Relaxed structures from a DFT study of NiSi (Pnma); MnP-type structure, axes b < a < c, in shear on (100) along [010]

They can include metastable forms, forms that only their symmetry keeps from distorting, and reference structures, such as a clean host or a free molecule. Many lattices were held, and may come from another functional.

The crystal (NiSi), relaxed in r2SCAN with its shear strain held at 1.4% and its other strains free:
{"group": "P2_1/c", "cell": {"a": 3.346, "b": 5.561, "c": 5.111, "beta": 90.8}, "sites": [["Ni", "4e", 0.2497, 0.6888, 0.4922], ["Si", "4e", 0.2496, 0.0836, 0.3213]]}

The crystal (NiSi), relaxed in r2SCAN with its shear strain held at 3.5% and its other strains free:
{"group": "P2_1/c", "cell": {"a": 3.342, "b": 5.565, "c": 5.123, "beta": 92.0}, "sites": [["Ni", "4e", 0.2508, 0.1887, 0.0073], ["Si", "4e", 0.2512, 0.5831, 0.1785]]}

The crystal (NiSi), relaxed in r2SCAN with its shear strain held at 7% and its other strains free:
{"group": "P2_1/c", "cell": {"a": 3.326, "b": 5.577, "c": 5.165, "beta": 93.97}, "sites": [["Ni", "4e", 0.2485, 0.6886, 0.994], ["Si", "4e", 0.2467, 0.0812, 0.822]]}

The crystal (NiSi), relaxed in r2SCAN with its shear strain held at 10.5% and its other strains free:
{"group": "P2_1/c", "cell": {"a": 3.298, "b": 5.594, "c": 5.241, "beta": 95.87}, "sites": [["Ni", "4e", 0.2477, 0.6881, 0.4963], ["Si", "4e", 0.2429, 0.078, 0.323]]}

The crystal (NiSi), relaxed in r2SCAN with its shear strain held at 14% and its other strains free:
{"group": "P2_1/c", "cell": {"a": 3.033, "b": 5.757, "c": 5.545, "beta": 97.41}, "sites": [["Ni", "4e", 0.2538, 0.1879, 0.4984], ["Si", "4e", 0.2671, 0.5634, 0.6783]]}

The crystal (NiSi), relaxed in r2SCAN with its shear strain held at 12.25% and its other strains free:
{"group": "P2_1/c", "cell": {"a": 3.132, "b": 5.706, "c": 5.42, "beta": 96.63}, "sites": [["Ni", "4e", 0.2533, 0.1883, 0.0004], ["Si", "4e", 0.2618, 0.5686, 0.1782]]}

The crystal (NiSi), relaxed in r2SCAN with its shear strain held at 11.37% and its other strains free:
{"group": "P2_1/c", "cell": {"a": 3.291, "b": 5.594, "c": 5.264, "beta": 96.34}, "sites": [["Ni", "4e", 0.2473, 0.6878, 0.4968], ["Si", "4e", 0.2419, 0.0773, 0.3234]]}

The crystal (NiSi), relaxed in r2SCAN with its shear strain held at 11.81% and its other strains free:
{"group": "P2_1/c", "cell": {"a": 3.135, "b": 5.703, "c": 5.41, "beta": 96.4}, "sites": [["Ni", "4e", 0.2533, 0.1883, 0.0009], ["Si", "4e", 0.2607, 0.569, 0.1784]]}

The crystal (NiSi), relaxed in r2SCAN with its shear strain held at 11.37% and its other strains free:
{"group": "P2_1/c", "cell": {"a": 3.15, "b": 5.696, "c": 5.389, "beta": 96.19}, "sites": [["Ni", "4e", 0.2467, 0.6884, 0.4987], ["Si", "4e", 0.2402, 0.0699, 0.3216]]}

The crystal (NiSi), relaxed in r2SCAN with its shear strain held at 10.94% and its other strains free:
{"group": "P2_1/c", "cell": {"a": 3.296, "b": 5.592, "c": 5.251, "beta": 96.11}, "sites": [["Ni", "4e", 0.2528, 0.188, 0.0034], ["Si", "4e", 0.2574, 0.5778, 0.1767]]}

The crystal (NiSi), relaxed in PBEsol with its shear strain held at 1.4% and its other strains free:
{"group": "P2_1/c", "cell": {"a": 3.361, "b": 5.514, "c": 5.107, "beta": 90.8}, "sites": [["Ni", "4e", 0.2499, 0.687, 0.4906], ["Si", "4e", 0.2495, 0.0869, 0.3213]]}

The crystal (NiSi), relaxed in PBEsol with its shear strain held at 3.5% and its other strains free:
{"group": "P2_1/c", "cell": {"a": 3.357, "b": 5.517, "c": 5.118, "beta": 92.0}, "sites": [["Ni", "4e", 0.2498, 0.6869, 0.491], ["Si", "4e", 0.2486, 0.0864, 0.3214]]}

The crystal (NiSi), relaxed in PBEsol with its shear strain held at 7% and its other strains free:
{"group": "P2_1/c", "cell": {"a": 3.339, "b": 5.532, "c": 5.16, "beta": 93.97}, "sites": [["Ni", "4e", 0.2496, 0.6868, 0.4923], ["Si", "4e", 0.2466, 0.0842, 0.3219]]}

The crystal (NiSi), relaxed in PBEsol with its shear strain held at 14% and its other strains free:
{"group": "P2_1/c", "cell": {"a": 2.919, "b": 5.776, "c": 5.67, "beta": 97.24}, "sites": [["Ni", "4e", 0.2487, 0.6868, 0.4995], ["Si", "4e", 0.2328, 0.0594, 0.3191]]}

The crystal (NiSi), relaxed in PBEsol with its shear strain held at 12.25% and its other strains free:
{"group": "P2_1/c", "cell": {"a": 2.949, "b": 5.766, "c": 5.608, "beta": 96.4}, "sites": [["Ni", "4e", 0.2498, 0.6868, 0.498], ["Si", "4e", 0.2365, 0.0616, 0.3189]]}

The crystal (NiSi), relaxed in PBEsol with its shear strain held at 8.75% and its other strains free:
{"group": "P2_1/c", "cell": {"a": 3.321, "b": 5.543, "c": 5.199, "beta": 94.93}, "sites": [["Ni", "4e", 0.2495, 0.6865, 0.4935], ["Si", "4e", 0.2448, 0.0824, 0.3222]]}

The crystal (NiSi), relaxed in PBEsol with its shear strain held at 11.09% and its other strains free:
{"group": "P2_1/c", "cell": {"a": 3.287, "b": 5.558, "c": 5.269, "beta": 96.17}, "sites": [["Ni", "4e", 0.2494, 0.6861, 0.4953], ["Si", "4e", 0.2418, 0.0793, 0.3227]]}

The crystal (NiSi), relaxed in PBEsol with its shear strain held at 11.67% and its other strains free:
{"group": "P2_1/c", "cell": {"a": 2.994, "b": 5.75, "c": 5.551, "beta": 96.16}, "sites": [["Ni", "4e", 0.2505, 0.1869, 0.0023], ["Si", "4e", 0.2619, 0.5637, 0.1809]]}

The crystal (NiSi), relaxed in PBEsol with its shear strain held at 11.38% and its other strains free:
{"group": "P2_1/c", "cell": {"a": 3.275, "b": 5.564, "c": 5.287, "beta": 96.31}, "sites": [["Ni", "4e", 0.2492, 0.6861, 0.4957], ["Si", "4e", 0.2413, 0.0785, 0.3227]]}

The crystal (NiSi), relaxed in PBEsol with its shear strain held at 11.38% and its other strains free:
{"group": "P2_1/c", "cell": {"a": 3.048, "b": 5.723, "c": 5.49, "beta": 96.07}, "sites": [["Ni", "4e", 0.2503, 0.187, 0.0026], ["Si", "4e", 0.2608, 0.5663, 0.1805]]}

The crystal (NiSi), relaxed in PBEsol with its shear strain held at 11.09% and its other strains free:
{"group": "P2_1/c", "cell": {"a": 3.075, "b": 5.71, "c": 5.458, "beta": 95.95}, "sites": [["Ni", "4e", 0.2503, 0.187, 0.0029], ["Si", "4e", 0.2601, 0.5677, 0.1803]]}

The crystal (NiSi), relaxed in PBEsol with its shear strain held at 10.5% and its other strains free:
{"group": "P2_1/c", "cell": {"a": 3.297, "b": 5.555, "c": 5.249, "beta": 95.86}, "sites": [["Ni", "4e", 0.2506, 0.1862, 0.0052], ["Si", "4e", 0.2572, 0.5802, 0.1775]]}

The crystal (NiSi), relaxed in RPBE with its shear strain held at 1.4% and its other strains free:
{"group": "P2_1/c", "cell": {"a": 3.373, "b": 5.668, "c": 5.217, "beta": 90.8}, "sites": [["Ni", "4e", 0.2502, 0.1886, 0.0077], ["Si", "4e", 0.2506, 0.5823, 0.1785]]}

The crystal (NiSi), relaxed in RPBE with its shear strain held at 3.5% and its other strains free:
{"group": "P2_1/c", "cell": {"a": 3.37, "b": 5.671, "c": 5.228, "beta": 92.0}, "sites": [["Ni", "4e", 0.2494, 0.6885, 0.4927], ["Si", "4e", 0.2486, 0.0818, 0.3216]]}

The crystal (NiSi), relaxed in RPBE with its shear strain held at 7% and its other strains free:
{"group": "P2_1/c", "cell": {"a": 3.352, "b": 5.683, "c": 5.272, "beta": 93.97}, "sites": [["Ni", "4e", 0.2514, 0.1883, 0.0059], ["Si", "4e", 0.2535, 0.5799, 0.1779]]}

The crystal (NiSi), relaxed in RPBE with its shear strain held at 10.5% and its other strains free:
{"group": "P2_1/c", "cell": {"a": 3.176, "b": 5.805, "c": 5.479, "beta": 95.74}, "sites": [["Ni", "4e", 0.2528, 0.1885, 0.5021], ["Si", "4e", 0.2586, 0.569, 0.6789]]}

The crystal (NiSi), relaxed in RPBE with its shear strain held at 8.75% and its other strains free:
{"group": "P2_1/c", "cell": {"a": 3.341, "b": 5.689, "c": 5.305, "beta": 94.93}, "sites": [["Ni", "4e", 0.2484, 0.6882, 0.9951], ["Si", "4e", 0.2447, 0.0785, 0.8226]]}

The crystal (NiSi), relaxed in RPBE with its shear strain held at 9.63% and its other strains free:
{"group": "P2_1/c", "cell": {"a": 3.327, "b": 5.696, "c": 5.332, "beta": 95.4}, "sites": [["Ni", "4e", 0.2482, 0.688, 0.4957], ["Si", "4e", 0.2436, 0.0774, 0.3228]]}

The crystal (NiSi), relaxed in RPBE with its shear strain held at 10.06% and its other strains free:
{"group": "P2_1/c", "cell": {"a": 3.186, "b": 5.798, "c": 5.465, "beta": 95.51}, "sites": [["Ni", "4e", 0.252, 0.1885, 0.0027], ["Si", "4e", 0.258, 0.5696, 0.179]]}

The crystal (NiSi), relaxed in RPBE with its shear strain held at 14% and its other strains free:
{"group": "P2_1/c", "cell": {"a": 3.013, "b": 5.88, "c": 5.706, "beta": 97.35}, "sites": [["Ni", "4e", 0.246, 0.6882, 0.0012], ["Si", "4e", 0.2327, 0.0602, 0.821]]}

The crystal (NiSi), relaxed in RPBE with its shear strain held at 21% and its other strains free:
{"group": "P2_1/c", "cell": {"a": 2.923, "b": 5.899, "c": 5.948, "beta": 100.61}, "sites": [["Ni", "4e", 0.2426, 0.1882, 0.0106], ["Si", "4e", 0.2073, 0.5521, 0.8232]]}

The crystal (NiSi), relaxed in RPBE with its shear strain held at 19.25% and its other strains free:
{"group": "P2_1/c", "cell": {"a": 2.936, "b": 5.896, "c": 5.896, "beta": 99.8}, "sites": [["Ni", "4e", 0.2435, 0.1882, 0.008], ["Si", "4e", 0.2139, 0.5539, 0.8226]]}

The crystal (NiSi), relaxed in RPBE with its shear strain held at 17.5% and its other strains free:
{"group": "P2_1/c", "cell": {"a": 2.959, "b": 5.892, "c": 5.834, "beta": 99.0}, "sites": [["Ni", "4e", 0.2557, 0.1881, 0.9945], ["Si", "4e", 0.2787, 0.556, 0.1779]]}

The crystal (NiSi), relaxed in RPBE with its shear strain held at 15.75% and its other strains free:
{"group": "P2_1/c", "cell": {"a": 2.984, "b": 5.886, "c": 5.771, "beta": 98.18}, "sites": [["Ni", "4e", 0.2546, 0.1881, 0.4967], ["Si", "4e", 0.2728, 0.558, 0.6785]]}

The crystal (NiSi), relaxed in RPBE with its shear strain held at 12.25% and its other strains free:
{"group": "P2_1/c", "cell": {"a": 3.109, "b": 5.84, "c": 5.573, "beta": 96.58}, "sites": [["Ni", "4e", 0.2529, 0.1884, 0.0004], ["Si", "4e", 0.2624, 0.565, 0.1788]]}
